Relaxed structures from a DFT study of an N dangling bond (backed by two Si) near the interface of Si3N4 on the polar faces of Al0.25Ga0.75N

They can include metastable forms and reference structures, such as a clean host or a free molecule. Learned potentials proposed many of the starting structures, and made any amorphous part.

A reaction's end (Al20Ga55H22N146Si50, charge +1), relaxed in r2SCAN:
293
Lattice="11.4786 0 0 -0.4415 11.4701 0 -0.3003 -0.2072 23.7841" pbc="T T T"
H 7.28 10.319 0.018
N 10.196 1.2 0.479
N 0.039 6.633 0.54
N 9.171 4.409 0.68
N 6.99 1.981 0.782
N 3.833 2.716 0.839
N 0.747 3.523 0.844
N 6.087 5.028 0.769
N 2.125 8.899 0.841
N 10.564 9.682 0.82
N 4.304 11.081 0.778
N 1.637 0.418 0.949
N 3.1 5.805 0.945
N 8.302 7.373 0.916
N 5.242 8.043 0.909
N 7.469 10.423 1.004
Ga 8.74 2.5 1.244
Ga 10.138 7.86 1.329
Al 9.25 10.968 1.314
Ga 6.537 0.279 1.423
Ga 3.36 0.894 1.441
Al 0.405 1.679 1.358
Ga 5.689 3.189 1.401
Ga 10.948 4.875 1.4
Ga 7.834 5.575 1.444
Al 4.761 6.271 1.45
Ga 1.79 7.05 1.372
Al 0.84 10.189 1.413
Ga 2.578 4.098 1.458
Ga 6.985 8.633 1.54
Ga 3.902 9.331 1.496
N 9.227 10.939 3.232
N 0.358 1.755 3.275
N 8.79 2.517 3.252
N 10.964 4.848 3.311
N 10.102 7.844 3.29
N 0.861 10.078 3.326
N 6.527 0.208 3.373
N 3.492 0.956 3.389
N 5.662 3.322 3.36
N 2.577 4.057 3.407
N 7.825 5.55 3.366
N 4.824 6.332 3.372
N 1.736 7.114 3.371
N 6.948 8.615 3.45
N 3.898 9.323 3.422
Ga 1.685 0.447 3.919
Ga 10.096 1.242 3.938
Ga 6.998 2.015 3.928
Ga 9.201 4.289 3.947
Al 3.042 5.831 3.921
Ga 10.546 9.65 3.926
Ga 3.903 2.755 3.989
Ga 0.804 3.521 3.962
Al 6.087 5.06 3.97
Ga -0.033 6.612 3.987
Ga 8.332 7.345 3.972
Al 5.217 8.08 4.013
Al 2.138 8.857 3.994
Ga 7.456 10.435 3.966
Ga 4.345 11.145 4.034
N 1.697 0.462 5.9
N 10.097 1.228 5.894
N 6.989 1.96 5.903
N 3.896 2.75 5.938
N 0.776 3.547 5.92
N 9.253 4.304 5.899
N 6.107 5.047 5.857
N 3 5.846 5.85
N -0.03 6.562 5.941
N 8.335 7.364 5.911
N 5.192 8.133 5.896
N 2.167 8.855 5.899
N 10.535 9.654 5.88
N 7.423 10.458 5.921
N 4.371 11.132 5.993
Al 6.552 0.216 6.527
Ga 0.383 1.742 6.547
Ga 8.764 2.504 6.505
Ga 5.674 3.264 6.525
Ga 2.569 4.055 6.516
Al 10.983 4.806 6.516
Ga 7.875 5.561 6.491
Ga 4.776 6.322 6.513
Al 1.722 7.097 6.486
Ga 10.113 7.875 6.526
Ga 6.979 8.647 6.503
Al 3.895 9.367 6.523
Ga 0.83 10.143 6.539
Ga 9.21 10.917 6.539
Ga 3.457 0.963 6.564
N 6.542 0.222 8.438
N 8.762 2.508 8.45
N 10.996 4.794 8.415
N 7.829 5.559 8.43
N 1.73 7.1 8.379
N 3.925 9.334 8.422
N 0.416 1.705 8.524
N 5.636 3.291 8.489
N 2.613 4.01 8.485
N 4.83 6.319 8.477
N 10.107 7.912 8.47
N 6.947 8.632 8.452
N 0.843 10.188 8.518
N 9.21 10.915 8.496
N 3.429 0.998 8.558
Ga 9.202 4.319 9.02
Al 6.113 5.039 9.046
Ga -0.037 6.607 9.018
Ga 8.317 7.363 9.011
Al 5.228 8.09 9.028
Al 1.697 0.448 9.136
Ga 10.086 1.238 9.1
Ga 6.988 2.009 9.081
Al 3.908 2.774 9.081
Ga 0.842 3.521 9.124
Ga 3.024 5.821 9.082
Ga 2.152 8.858 9.107
Ga 7.428 10.412 9.091
Ga 4.336 11.125 9.056
Ga 10.555 9.691 9.184
N 9.198 4.322 10.945
N 6.131 5.006 10.944
N -0.013 6.649 10.942
N 8.344 7.387 10.922
N 5.212 8.091 10.916
N 10.073 1.296 11.044
N 7.051 2 11.05
N 3.917 2.767 11.008
N 2.97 5.844 11.033
N 4.295 11.05 11.049
N 1.676 0.447 11.09
N 0.823 3.497 11.131
N 2.182 8.811 11.079
N 7.418 10.426 11.063
N 10.558 9.758 11.208
Ga 3.468 0.962 11.465
Ga 10.968 4.876 11.517
Ga 6.498 0.212 11.628
Al 0.342 1.716 11.65
Al 8.799 2.588 11.561
Ga 5.698 3.243 11.641
Ga 7.867 5.627 11.586
Ga 4.788 6.277 11.551
Ga 10.098 7.901 11.598
Ga 6.986 8.6 11.566
Al 3.927 9.251 11.613
Al 1.67 7.071 11.669
Ga 2.598 4.073 11.778
Ga 9.13 11.027 11.759
Ga 0.933 10.097 11.875
H 0.231 1.493 13.227
H 3.732 1.195 13.363
N 8.974 2.937 13.37
N 10.798 5.207 13.44
N 5.014 6.119 13.448
N 6.982 8.272 13.444
N 6.147 0.292 13.488
N 8.08 5.765 13.504
N 1.398 7.147 13.542
N 9.995 7.821 13.492
N 2.99 4.267 13.639
N 4.064 8.699 13.559
N 5.52 3.109 13.731
N 9.007 0.012 13.762
N 1.579 9.829 13.814
H -0.001 4.544 13.852
Si 9.161 4.565 13.933
H 6.502 3.176 14.02
Si 8.398 7.417 14.005
Si 5.499 7.622 14.042
H 4.249 9.614 13.997
Si -0.213 6.842 14.111
Si 4.587 4.665 14.2
Si 4.99 1.318 14.254
H 0.488 2.656 14.289
Si 2.383 8.333 14.317
H 9.264 10.946 14.33
Si 9.034 1.715 14.535
Si 6.932 11.339 14.571
N 0.596 3.423 14.963
Si 2.204 3.916 15.095
Si 0.889 10.58 15.116
N 1.528 0.787 15.375
N 7.589 1.386 15.424
N 10.666 10.641 15.549
N 9.253 4.313 15.597
N 10.228 1.859 15.749
N 3.397 2.68 15.659
N 8.464 7.88 15.708
N 6.52 10.196 15.746
N 4.557 0.392 15.759
N 5.688 7.659 15.753
N 4.704 4.816 15.935
N -0.377 6.8 15.865
Si 10.685 3.482 16.018
N 2.807 8.04 16.004
Si -0.057 0.789 16.163
Si 2.973 1.155 16.198
H 9.068 5.093 16.213
N 1.967 5.265 16.225
Si 7.028 8.614 16.275
H 7.847 1.253 16.401
Si 9.802 7.586 16.746
Si 4.522 3.331 16.825
Si 4.369 7.919 16.75
N 1.282 10.011 16.757
Si 5.216 10.836 16.772
H 6.338 2.046 16.888
Si 3.449 5.393 17.048
Si 0.519 5.767 17.002
Si -0.369 10.185 17.167
N 4.23 9.555 17.406
N -0.359 4.209 17.471
Si 2.497 9.144 17.465
N 5.639 2.326 17.57
H 6.821 6.034 17.677
N 2.533 1.373 17.815
N 10.288 8.911 17.803
N -0.128 0.309 17.88
N 9.406 6.423 17.931
N 6.828 0.119 18.012
N 3.47 3.989 18.024
N 4.06 6.692 17.951
N 7.074 8.784 17.99
H 1.955 0.651 18.223
N 0.615 6.757 18.437
Si 7.934 5.986 18.64
Si 7.359 10.366 18.731
Si 2.659 2.745 18.816
Si 10.075 3.888 18.89
Si 5.888 1.274 19.01
N 9.657 2.209 18.96
H 8.658 2.192 19.14
N 8.364 4.429 19.207
Si 10.573 6.515 19.22
N 2.103 8.845 19.199
Si 10.368 0.681 19.285
N 8.968 10.68 19.355
Si 10.099 9.294 19.506
Si 6.498 8.129 19.56
Si 4.272 6.279 19.681
N 4.969 -0.07 19.808
N 1.298 3.028 19.848
Si 1.604 7.265 19.805
N 10.935 4.984 19.925
N 3.831 2.292 19.961
N 5.419 4.898 20.009
N 2.565 5.857 20.131
N 7.494 6.863 20.085
N 4.891 7.924 20.121
N 6.415 2.482 20.211
N 9.895 7.765 20.169
N 6.634 9.756 20.168
Si 7.103 4.069 20.296
N 2.134 0.319 20.372
Si 1.71 10.062 20.443
Si 1.118 4.656 20.482
N -0.037 9.886 20.456
Si 4.901 3.364 20.615
Si 3.768 0.736 20.656
Si 4.774 9.731 20.661
Si 1.119 1.59 20.93
N 10.984 0.918 21.018
H -0.396 10.697 20.978
Si 8.689 7.368 21.32
N 0.702 7.366 21.417
H 0.16 8.23 21.373
N 3.133 9.878 21.533
Si 7.255 10.093 21.771
N 8.362 0.285 22.014
N 7.34 4.329 22.035
N 0.768 4.83 22.191
N 9.542 6.027 22.214
N 8.2 8.744 22.168
N 4.071 0.943 22.331
N 4.507 3.643 22.266
N 5.525 10.147 22.259
H 7.56 0.824 22.366
Si 9.804 1.251 22.39
N 1.665 2.295 22.409
N 10.103 3.033 22.379
H 5.457 6.139 22.392
Si -0.169 6.243 22.506
Si 8.953 4.404 22.69
Si 5.758 4.752 22.803
Si 4.047 10.828 22.815
Si 3.421 2.411 22.905
Si 0.365 3.35 22.905
H 1.901 8.674 23.604
H 10.215 9.454 23.579
H 7.944 7.323 23.689
H 4.97 7.894 23.672

A reaction's end (Al20Ga55H22N146Si50, charge +1), relaxed in r2SCAN:
293
Lattice="11.4786 0 0 -0.4415 11.4701 0 -0.3003 -0.2072 23.7841" pbc="T T T"
H 7.256 10.308 0.025
N 10.194 1.192 0.479
N 0.034 6.628 0.539
N 9.165 4.393 0.663
N 6.091 5.008 0.743
N 6.99 1.966 0.77
N 3.841 2.713 0.818
N 0.748 3.514 0.844
N 2.122 8.892 0.836
N 10.559 9.677 0.819
N 4.3 11.073 0.78
N 1.634 0.413 0.937
N 3.099 5.798 0.929
N 8.3 7.363 0.917
N 5.242 8.034 0.901
N 7.463 10.414 1.007
Ga 8.735 2.49 1.248
Ga 10.134 7.855 1.333
Al 9.245 10.96 1.316
Ga 6.533 0.271 1.431
Ga 3.355 0.893 1.434
Al 0.402 1.671 1.36
Ga 5.692 3.177 1.396
Ga 10.942 4.865 1.394
Ga 7.832 5.563 1.435
Al 4.763 6.259 1.435
Ga 1.79 7.042 1.369
Al 0.837 10.184 1.41
Ga 2.582 4.091 1.45
Ga 6.982 8.623 1.544
Ga 3.897 9.32 1.494
N 9.221 10.934 3.231
N 0.353 1.75 3.271
N 8.784 2.511 3.251
N 10.958 4.842 3.305
N 10.098 7.84 3.29
N 0.857 10.074 3.32
N 6.522 0.204 3.373
N 3.487 0.953 3.378
N 5.66 3.316 3.351
N 2.575 4.052 3.397
N 7.82 5.542 3.359
N 4.822 6.324 3.361
N 1.733 7.108 3.365
N 3.893 9.316 3.417
N 6.942 8.61 3.45
Ga 1.681 0.442 3.918
Ga 10.092 1.238 3.941
Ga 6.992 2.01 3.935
Ga 9.196 4.283 3.948
Al 3.04 5.825 3.918
Ga 10.542 9.648 3.927
Ga 3.9 2.751 3.986
Ga 0.802 3.516 3.958
Al 6.083 5.053 3.968
Ga -0.037 6.606 3.984
Ga 8.327 7.339 3.972
Al 5.211 8.074 4.011
Al 2.133 8.853 3.991
Ga 7.45 10.43 3.97
Ga 4.338 11.14 4.032
N 2.995 5.843 5.845
N 1.69 0.461 5.89
N 10.089 1.227 5.895
N 6.981 1.957 5.905
N 3.892 2.749 5.93
N 0.771 3.545 5.914
N 9.246 4.3 5.899
N 6.101 5.041 5.856
N -0.035 6.559 5.935
N 8.328 7.361 5.909
N 5.185 8.13 5.893
N 2.16 8.852 5.894
N 10.528 9.653 5.879
N 7.414 10.457 5.922
N 4.363 11.129 5.984
Al 6.539 0.213 6.533
Ga 0.38 1.739 6.548
Ga 8.754 2.5 6.511
Ga 5.664 3.259 6.534
Ga 2.566 4.051 6.517
Al 10.979 4.803 6.514
Ga 7.868 5.559 6.491
Ga 4.769 6.32 6.512
Al 1.717 7.095 6.483
Ga 10.107 7.873 6.522
Ga 6.971 8.645 6.503
Al 3.888 9.368 6.524
Ga 0.825 10.145 6.541
Ga 9.201 10.915 6.542
Ga 3.449 0.963 6.563
N 6.524 0.221 8.442
N 10.988 4.794 8.412
N 7.82 5.56 8.429
N 1.723 7.099 8.374
N 3.917 9.338 8.42
N 3.417 1.002 8.53
N 0.411 1.705 8.519
N 8.748 2.506 8.457
N 5.627 3.286 8.499
N 2.609 4.008 8.482
N 4.823 6.321 8.474
N 10.1 7.913 8.465
N 6.939 8.634 8.452
N 0.838 10.193 8.514
N 9.197 10.916 8.499
Ga 9.194 4.319 9.014
Al 6.102 5.039 9.042
Ga -0.043 6.609 9.013
Ga 8.31 7.367 9.006
Al 5.217 8.095 9.025
Ga 10.083 1.24 9.097
Ga 6.975 1.997 9.095
Al 3.892 2.756 9.102
Ga 0.838 3.519 9.12
Ga 3.017 5.819 9.079
Ga 2.145 8.861 9.101
Ga 7.41 10.418 9.093
Ga 4.303 11.141 9.081
Al 1.708 0.456 9.156
Ga 10.551 9.694 9.175
N 9.19 4.326 10.939
N 6.124 5.014 10.943
N -0.019 6.655 10.937
N 8.338 7.394 10.919
N 5.207 8.095 10.917
N 10.062 1.302 11.042
N 3.9 2.766 11.01
N 2.964 5.853 11.03
N 4.253 11.06 11.038
N 1.667 0.457 11.075
N 7.033 1.982 11.086
N 0.817 3.501 11.127
N 2.17 8.815 11.076
N 7.397 10.435 11.072
N 10.547 9.759 11.198
Ga 10.968 4.878 11.501
Ga 4.778 6.285 11.548
Ga 6.429 0.187 11.645
Al 0.344 1.712 11.641
Al 8.791 2.591 11.559
Ga 5.667 3.243 11.597
Ga 7.861 5.632 11.568
Ga 10.096 7.907 11.592
Ga 6.979 8.606 11.558
Al 3.916 9.27 11.594
Ga 3.438 0.974 11.734
Al 1.666 7.079 11.665
Ga 9.124 11.031 11.726
Ga 2.604 4.069 11.762
Ga 0.93 10.128 11.843
H 0.216 1.509 13.222
H 3.548 1.103 13.303
N 8.988 2.962 13.362
N 10.801 5.229 13.423
N 6.03 0.102 13.536
N 8.074 5.779 13.488
N 5.021 6.136 13.454
N 1.402 7.158 13.544
N 9.996 7.834 13.493
N 6.988 8.308 13.454
N 2.971 4.321 13.639
N 4.059 8.71 13.556
N 9.028 0.003 13.782
N 5.63 3.204 13.766
H -0.016 4.553 13.84
N 1.565 9.838 13.823
H 6.59 3.541 13.93
Si 9.173 4.589 13.91
H 4.258 9.65 13.934
Si 8.401 7.423 13.997
Si 5.498 7.645 14.035
Si -0.208 6.854 14.105
Si 4.563 4.694 14.206
H 0.44 2.664 14.268
Si 2.381 8.352 14.311
H 9.31 10.942 14.319
Si 5.799 1.521 14.52
Si 8.923 1.734 14.525
Si 6.975 11.217 14.508
N 0.543 3.422 14.958
Si 2.148 3.947 15.069
Si 0.848 10.577 15.11
N 7.382 1.421 15.17
N 1.437 0.788 15.368
N 3.275 2.724 15.64
N 9.249 4.354 15.572
N 10.625 10.607 15.556
N 8.477 7.843 15.715
N 10.114 1.856 15.772
N 5.695 7.659 15.751
N 6.627 10.176 15.792
N -0.363 6.801 15.865
Si 10.639 3.48 16.017
N 4.711 4.786 15.95
N 2.804 8.056 16.008
Si -0.168 0.767 16.159
N 4.893 0.811 16.199
Si 2.822 1.249 16.209
H 9.043 5.121 16.196
N 1.968 5.255 16.253
Si 7.056 8.567 16.299
Si 9.82 7.574 16.749
Si 4.37 7.926 16.733
Si 4.425 3.28 16.771
N 1.274 10.029 16.753
H 7.487 2.747 16.949
Si 5.408 10.806 16.883
Si 0.512 5.761 17.008
Si 3.462 5.386 17.066
Si -0.378 10.171 17.173
N 5.177 1.828 17.307
N 4.254 9.596 17.335
H 7.558 3.33 17.403
Si 2.506 9.173 17.45
N -0.383 4.207 17.47
H 6.836 6.031 17.688
N 2.387 1.413 17.817
N 10.296 8.896 17.819
N -0.18 0.287 17.877
N 9.415 6.428 17.94
N 4.069 6.703 17.946
N 7.082 8.767 18.015
N 6.928 0.097 18.07
N 3.518 3.975 18.053
H 1.698 0.751 18.153
N 0.614 6.751 18.444
H 8.792 2.132 18.466
Si 7.949 5.997 18.653
Si 2.621 2.753 18.83
Si 7.419 10.331 18.79
Si 5.855 1.173 18.929
Si 10.09 3.879 18.92
N 9.657 2.2 19.001
N 8.39 4.446 19.215
Si 10.576 6.509 19.23
N 2.121 8.849 19.185
Si 10.358 0.676 19.318
N 8.999 10.649 19.411
Si 10.125 9.275 19.526
Si 6.499 8.115 19.584
Si 4.273 6.289 19.679
N 4.949 -0.099 19.788
N 1.257 3.037 19.85
Si 1.61 7.264 19.797
N 6.326 2.518 19.949
N 10.939 4.984 19.939
N 3.747 2.293 20
N 5.418 4.923 19.992
N 2.572 5.854 20.124
N 7.495 6.854 20.103
N 4.886 7.926 20.123
Si 7.106 4.037 20.244
N 9.898 7.752 20.186
N 6.642 9.736 20.194
N 2.128 0.305 20.377
Si 1.722 10.054 20.443
Si 4.858 3.385 20.537
Si 1.115 4.659 20.497
N -0.017 9.865 20.472
Si 3.76 0.727 20.652
Si 4.771 9.714 20.678
Si 1.123 1.585 20.934
N 10.989 0.913 21.02
H -0.378 10.68 20.988
Si 8.692 7.355 21.336
N 0.709 7.354 21.416
H 0.176 8.223 21.383
N 3.135 9.864 21.539
Si 7.26 10.078 21.794
N 8.36 0.273 22.031
N 7.348 4.232 21.988
N 4.532 3.619 22.217
N 0.773 4.825 22.202
N 9.534 6.005 22.214
N 8.204 8.728 22.187
N 4.086 0.928 22.32
N 5.525 10.134 22.268
Si 9.807 1.241 22.397
N 1.676 2.292 22.404
N 10.12 3.019 22.375
H 5.526 6.109 22.365
H 7.576 0.788 22.454
Si -0.171 6.234 22.513
Si 8.957 4.371 22.671
Si 5.78 4.713 22.774
Si 4.046 10.818 22.822
Si 3.436 2.404 22.883
Si 0.374 3.341 22.909
H 1.898 8.666 23.598
H 10.208 9.447 23.579
H 7.941 7.322 23.692
H 4.973 7.891 23.665

A reaction's end (Al20Ga55H22N146Si50, charge +1), relaxed in r2SCAN:
293
Lattice="11.4786 0 0 -0.4415 11.4701 0 -0.3003 -0.2072 23.7841" pbc="T T T"
H 7.272 10.319 0.021
N 10.194 1.199 0.476
N 0.039 6.632 0.541
N 9.17 4.406 0.68
N 6.988 1.98 0.776
N 3.832 2.715 0.836
N 0.747 3.521 0.843
N 6.085 5.025 0.762
N 2.123 8.899 0.838
N 10.56 9.682 0.818
N 4.3 11.082 0.778
N 1.634 0.418 0.94
N 3.099 5.805 0.938
N 8.301 7.371 0.918
N 5.241 8.042 0.907
N 7.466 10.423 1.006
Ga 8.737 2.498 1.246
Ga 10.137 7.859 1.332
Al 9.248 10.967 1.315
Ga 6.535 0.279 1.426
Ga 3.355 0.894 1.443
Al 0.403 1.677 1.358
Ga 5.688 3.187 1.401
Ga 10.948 4.872 1.402
Ga 7.832 5.573 1.444
Al 4.759 6.27 1.447
Ga 1.791 7.05 1.374
Al 0.838 10.189 1.411
Ga 2.577 4.099 1.458
Ga 6.984 8.632 1.542
Ga 3.899 9.33 1.495
N 9.227 10.939 3.231
N 0.357 1.756 3.272
N 8.789 2.516 3.252
N 10.963 4.847 3.312
N 10.102 7.845 3.29
N 0.861 10.079 3.322
N 6.526 0.209 3.371
N 3.489 0.957 3.386
N 5.661 3.322 3.356
N 2.575 4.058 3.404
N 7.823 5.548 3.365
N 4.823 6.33 3.368
N 1.735 7.114 3.369
N 6.947 8.615 3.449
N 3.896 9.323 3.419
Ga 1.683 0.447 3.921
Ga 10.097 1.243 3.941
Ga 6.997 2.015 3.932
Ga 9.2 4.288 3.949
Al 3.041 5.831 3.923
Ga 10.547 9.651 3.928
Ga 3.902 2.756 3.988
Ga 0.804 3.519 3.965
Al 6.086 5.059 3.971
Ga -0.033 6.612 3.989
Ga 8.332 7.345 3.972
Al 5.215 8.08 4.01
Al 2.136 8.859 3.994
Ga 7.455 10.436 3.966
Ga 4.343 11.146 4.033
N 2.998 5.848 5.849
N 1.695 0.464 5.895
N 10.098 1.232 5.895
N 6.988 1.961 5.903
N 3.896 2.755 5.932
N 0.776 3.547 5.921
N 9.253 4.303 5.899
N 6.107 5.046 5.858
N -0.03 6.562 5.94
N 8.338 7.364 5.908
N 5.191 8.133 5.891
N 2.164 8.857 5.898
N 10.539 9.656 5.88
N 7.423 10.459 5.919
N 4.369 11.134 5.987
Al 6.549 0.216 6.527
Ga 8.763 2.503 6.51
Ga 5.671 3.263 6.53
Ga 2.57 4.056 6.519
Al 10.983 4.806 6.518
Ga 7.876 5.562 6.49
Ga 4.774 6.324 6.512
Al 1.721 7.1 6.488
Ga 10.115 7.877 6.526
Ga 6.978 8.646 6.497
Al 3.893 9.369 6.52
Ga 0.833 10.15 6.548
Ga 9.213 10.919 6.537
Ga 3.454 0.969 6.56
Ga 0.386 1.741 6.557
N 6.539 0.218 8.435
N 10.994 4.796 8.416
N 7.831 5.56 8.427
N 1.727 7.103 8.38
N 6.948 8.629 8.443
N 3.923 9.335 8.414
N 3.425 1.009 8.532
N 0.422 1.704 8.535
N 8.759 2.506 8.455
N 5.635 3.29 8.494
N 2.613 4.013 8.485
N 4.828 6.322 8.473
N 10.11 7.917 8.471
N 0.851 10.201 8.529
N 9.217 10.919 8.491
Ga 9.201 4.318 9.021
Al 6.112 5.043 9.037
Ga -0.038 6.608 9.022
Ga 8.319 7.365 9.008
Al 5.226 8.096 9.022
Ga 10.09 1.24 9.104
Ga 6.984 2.001 9.086
Al 3.902 2.767 9.093
Ga 0.841 3.524 9.126
Ga 3.022 5.822 9.082
Ga 2.155 8.862 9.108
Ga 7.434 10.408 9.07
Ga 4.313 11.138 9.05
Al 1.722 0.462 9.169
Ga 10.562 9.697 9.182
N 9.195 4.319 10.946
N 6.134 5.019 10.931
N -0.016 6.65 10.947
N 8.349 7.39 10.919
N 5.215 8.097 10.912
N 3.909 2.778 11.008
N 2.966 5.85 11.034
N 7.44 10.409 11.034
N 4.265 11.055 11.005
N 1.709 0.471 11.123
N 10.073 1.3 11.052
N 7.039 1.978 11.067
N 0.817 3.504 11.13
N 2.181 8.813 11.081
N 10.567 9.764 11.21
Ga 10.964 4.876 11.52
Ga 4.785 6.284 11.541
Ga 6.48 0.154 11.571
Al 8.79 2.585 11.569
Ga 5.687 3.257 11.609
Ga 7.867 5.63 11.572
Ga 10.102 7.909 11.598
Ga 6.989 8.599 11.559
Al 3.929 9.268 11.601
Ga 3.508 0.986 11.656
Al 0.349 1.722 11.656
Al 1.669 7.077 11.671
Ga 9.135 11.03 11.742
Ga 2.595 4.073 11.77
Ga 0.947 10.12 11.865
H 0.213 1.525 13.232
H 3.99 1.222 13.338
N 6.071 -0.07 13.404
N 8.935 2.954 13.376
N 4.996 6.121 13.443
N 10.788 5.207 13.451
N 8.069 5.777 13.491
N 1.39 7.158 13.547
N 9.991 7.826 13.494
N 6.978 8.29 13.451
N 4.053 8.691 13.555
N 5.584 3.186 13.695
N 2.94 4.269 13.65
N 8.998 0.001 13.799
N 1.584 9.845 13.824
H 6.549 3.438 13.938
H -0.026 4.537 13.866
Si 9.141 4.572 13.928
H 4.268 9.63 13.928
Si 8.395 7.418 14
Si 5.488 7.622 14.035
Si -0.219 6.845 14.114
Si 4.541 4.672 14.19
Si 5.549 1.352 14.279
H 0.418 2.647 14.285
Si 2.381 8.344 14.313
H 9.294 10.968 14.341
Si 8.8 1.726 14.542
Si 6.934 11.181 14.478
N 0.53 3.379 15.003
N 7.197 1.392 15.076
Si 2.146 3.909 15.105
Si 0.859 10.588 15.108
N 1.45 0.805 15.346
N 10.641 10.616 15.547
N 9.185 4.325 15.598
N 3.344 2.73 15.708
N 8.466 7.845 15.715
N 10.044 1.833 15.767
N 5.684 7.648 15.751
N 6.602 10.162 15.79
N 4.679 0.514 15.853
N 4.673 4.85 15.931
N -0.389 6.794 15.868
Si 10.591 3.451 16.024
N 2.797 8.041 16.008
Si -0.177 0.784 16.136
Si 2.876 1.209 16.154
H 9.034 5.123 16.201
N 1.923 5.255 16.233
Si 7.041 8.564 16.295
H 5.017 1.27 16.536
Si 4.364 7.908 16.743
Si 4.499 3.386 16.829
Si 9.806 7.582 16.754
N 1.288 10.044 16.754
Si 5.328 10.772 16.827
H 6.498 2.217 16.992
Si 3.403 5.414 17.048
Si 0.476 5.746 17.006
Si -0.368 10.192 17.17
N 4.242 9.552 17.384
N 5.64 2.337 17.542
N 11.059 4.198 17.466
Si 2.496 9.152 17.453
H 6.811 6.048 17.687
N 2.536 1.368 17.798
N 10.304 8.908 17.808
N -0.17 0.312 17.86
N 9.398 6.431 17.945
N 6.846 0.119 18.044
N 3.461 4.018 18.048
N 4.039 6.699 17.954
N 7.07 8.77 18.009
H 2.012 0.625 18.237
N 0.603 6.737 18.443
H 8.732 2.134 18.536
Si 7.926 5.988 18.646
Si 2.656 2.747 18.807
Si 7.375 10.353 18.755
Si 10.055 3.881 18.91
Si 5.888 1.26 19.043
N 9.638 2.201 18.991
N 8.347 4.42 19.186
Si 10.564 6.506 19.233
N 2.099 8.845 19.188
Si 10.353 0.68 19.293
N 8.974 10.665 19.374
Si 10.106 9.287 19.51
Si 6.496 8.117 19.58
Si 4.265 6.27 19.681
N 4.963 -0.083 19.808
N 1.304 3.029 19.846
Si 1.599 7.262 19.798
N 3.843 2.277 19.934
N 10.924 4.97 19.935
N 5.42 4.893 20.002
N 2.561 5.856 20.134
N 7.494 6.853 20.1
N 4.886 7.915 20.127
N 6.406 2.476 20.21
N 9.894 7.763 20.179
N 6.633 9.745 20.181
Si 7.111 4.047 20.296
N 2.131 0.318 20.36
Si 1.71 10.058 20.439
Si 1.117 4.655 20.485
N -0.033 9.885 20.458
Si 4.893 3.365 20.605
Si 3.763 0.729 20.654
Si 4.771 9.717 20.672
Si 1.117 1.59 20.924
N 10.982 0.928 21.006
H -0.393 10.696 20.978
Si 8.689 7.364 21.331
N 0.701 7.362 21.415
H 0.159 8.226 21.376
N 3.128 9.876 21.531
Si 7.255 10.088 21.782
N 8.359 0.277 22.02
N 7.343 4.315 22.031
N 0.769 4.827 22.192
N 9.542 6.022 22.218
N 8.197 8.738 22.178
N 4.068 0.942 22.325
N 4.5 3.64 22.255
N 5.52 10.141 22.264
H 7.56 0.815 22.381
Si 9.799 1.252 22.388
N 1.664 2.291 22.403
N 10.104 3.031 22.379
H 5.464 6.132 22.381
Si -0.167 6.24 22.512
Si 8.954 4.399 22.693
Si 5.758 4.746 22.797
Si 4.043 10.827 22.818
Si 3.417 2.41 22.904
Si 0.364 3.347 22.906
H 1.899 8.671 23.601
H 10.21 9.452 23.578
H 7.943 7.324 23.691
H 4.97 7.894 23.67
